Relaxed structures: Al0.375Ga0.625As0.6875P0.3125/GaP on In0.1875Al0.8125P(001)

Each layer is strained to the substrate's lattice, and an alloy is one quasirandom cell.

Bulk Al0.375Ga0.625As0.6875P0.3125, strained in its (001) plane (6 Al, 11 As, 10 Ga and 5 P atoms), relaxed in r2SCAN+rVV10:
32
Lattice="7.8376 0 0 0 7.8376 0 0 0 11.2669" pbc="T T T"
Al 0.047 0.047 0.713
Ga 0.002 3.874 0.745
Ga 3.88 7.834 0.742
Ga 3.917 3.919 0.776
P 1.961 0.013 2.113
As 5.883 0.017 2.112
P 1.958 3.903 2.109
P 5.879 3.904 2.108
Ga 1.957 5.871 3.434
Al 2.004 1.962 3.48
Al 5.832 2.005 3.52
Ga 5.881 5.834 3.47
As 0.009 1.963 4.886
P 3.909 1.969 4.895
As 0.009 5.872 4.894
As 3.91 5.875 4.897
Al 0 0.004 6.32
Al 3.918 0.055 6.294
Al 0.004 3.913 6.321
Ga 3.91 3.875 6.303
As 5.875 0.015 7.75
As 1.956 3.903 7.746
As 5.877 3.903 7.747
As 1.961 0.015 7.75
Ga 1.919 1.968 9.208
Ga 5.919 1.961 9.216
Ga 1.964 5.868 9.158
Ga 5.872 5.875 9.168
P 0.007 1.968 10.6
As 3.913 1.966 10.601
As 0.006 5.871 10.597
As 3.912 5.868 10.597

A superlattice of the two layers (9 Al, 15 As, 39 Ga and 33 P atoms), relaxed in r2SCAN:
96
Lattice="7.8376 0 0 0 7.8376 0 0 0 32.9121" pbc="T T T"
Al 0.046 0.003 0.725
Ga 3.916 3.921 0.743
Ga 3.879 7.832 0.706
Ga 0.004 3.906 0.759
P 1.973 0.006 2.103
As 5.871 0.01 2.101
P 1.97 3.909 2.102
P 5.868 3.909 2.099
Ga 1.971 5.872 3.432
Al 2.006 1.96 3.466
Al 5.83 2.003 3.504
Ga 5.87 5.834 3.466
As 0.008 1.963 4.87
P 3.91 1.968 4.885
As 0.009 5.874 4.88
As 3.912 5.876 4.906
Al 0 0.005 6.31
Al 3.919 0.058 6.293
Al 0.004 3.913 6.308
Ga 3.91 3.87 6.3
As 1.96 0.018 7.745
As 5.878 0.017 7.745
As 1.954 3.903 7.741
As 5.88 3.903 7.742
Ga 1.919 1.97 9.207
Ga 5.921 1.962 9.216
Ga 1.965 5.869 9.156
Ga 5.872 5.877 9.166
P 0.007 1.969 10.6
As 3.913 1.968 10.602
As 0.006 5.875 10.598
As 3.912 5.871 10.598
Ga 3.879 0 12.014
Al 0.045 0.05 11.982
Ga 0.002 3.875 12.013
Ga 3.917 3.921 12.048
P 1.957 0.018 13.384
As 5.886 0.022 13.385
P 1.956 3.904 13.381
P 5.881 3.903 13.381
Ga 5.889 5.837 14.738
Ga 1.949 5.875 14.701
Al 2.005 1.964 14.759
Al 5.829 2.007 14.8
As 3.91 5.871 16.145
As 0.009 1.969 16.161
P 3.907 1.972 16.17
As 0.009 5.871 16.169
Ga 3.918 0.037 17.547
Ga 0 0.007 17.589
Ga 0.012 3.914 17.607
Ga 3.908 3.886 17.566
P 1.969 0.007 18.911
P 5.867 0.007 18.908
P 1.97 3.914 18.932
P 5.869 3.914 18.912
Ga 5.867 5.879 20.247
Ga 1.962 1.956 20.266
Ga 5.875 1.959 20.259
Ga 1.97 5.883 20.254
P 3.92 1.958 21.603
P 7.836 1.958 21.595
P 3.92 5.88 21.601
P 7.836 5.88 21.581
Ga -0.001 3.922 22.929
Ga 3.919 3.919 22.937
Ga 3.919 7.837 22.939
Ga 7.836 7.834 22.931
P 1.957 3.919 24.273
P 5.88 3.919 24.273
P 1.957 7.836 24.273
P 5.88 7.836 24.273
Ga 1.958 1.958 25.612
Ga 5.879 1.957 25.61
Ga 1.958 5.878 25.614
Ga 5.879 5.878 25.612
P 3.92 5.879 26.949
P 3.92 1.956 26.95
P 7.836 1.956 26.951
P 7.836 5.878 26.952
Ga 3.923 3.918 28.285
Ga 7.833 3.917 28.286
Ga -0.001 7.836 28.293
Ga 3.919 7.835 28.294
P 1.959 3.918 29.611
P 5.878 3.918 29.631
P 1.958 7.834 29.633
P 5.879 7.835 29.636
Ga 1.962 1.97 30.956
Ga 5.876 1.96 30.973
Ga 1.954 5.862 30.962
Ga 5.884 5.874 30.978
P 0.009 1.964 32.307
P 3.91 1.967 32.303
P 0.009 5.865 32.323
P 3.911 5.867 32.299
